Relaxed crystal structures

PdInSb (I4/mmm), relaxed in r2SCAN:
{"group": "I4/mmm", "cell": {"a": 4.597, "c": 12.658}, "sites": [["In", "4e", 0, 0, 0.133], ["Pd", "4c", 0, 0.5, 0], ["Sb", "4e", 0, 0, 0.3647]]}

PdBiSb (I4/mmm), relaxed in LDA:
{"group": "I4/mmm", "cell": {"a": 4.553, "c": 13.914}, "sites": [["Bi", "4e", 0, 0, 0.1332], ["Pd", "4c", 0, 0.5, 0], ["Sb", "4e", 0, 0, 0.3792]]}

Pd2Sb (I4/mmm), relaxed in r2SCAN:
{"group": "I4/mmm", "cell": {"a": 4.025, "c": 13.272}, "sites": [["Pd", "4e", 0, 0, 0.1545], ["Pd", "4c", 0, 0.5, 0], ["Sb", "4e", 0, 0, 0.3538]]}

MgAlSb (I4/mmm), relaxed in LDA:
{"group": "I4/mmm", "cell": {"a": 4.111, "c": 15.267}, "sites": [["Mg", "4e", 0, 0, 0.1647], ["Al", "4c", 0, 0.5, 0], ["Sb", "4e", 0, 0, 0.3581]]}

In2Sb (I4/mmm), relaxed in LDA:
{"group": "I4/mmm", "cell": {"a": 4.29, "c": 17.226}, "sites": [["In", "4e", 0, 0, 0.1785], ["In", "4c", 0, 0.5, 0], ["Sb", "4e", 0, 0, 0.3517]]}

HfVSb (I4/mmm), relaxed in r2SCAN:
{"group": "I4/mmm", "cell": {"a": 4.048, "c": 14.047}, "sites": [["Hf", "4e", 0, 0, 0.1577], ["V", "4c", 0, 0.5, 0], ["Sb", "4e", 0, 0, 0.366]]}

ZrMoSb (I4/mmm), relaxed in r2SCAN:
{"group": "I4/mmm", "cell": {"a": 4.331, "c": 13.566}, "sites": [["Zr", "4e", 0, 0, 0.1365], ["Mo", "4c", 0, 0.5, 0], ["Sb", "4e", 0, 0, 0.3638]]}
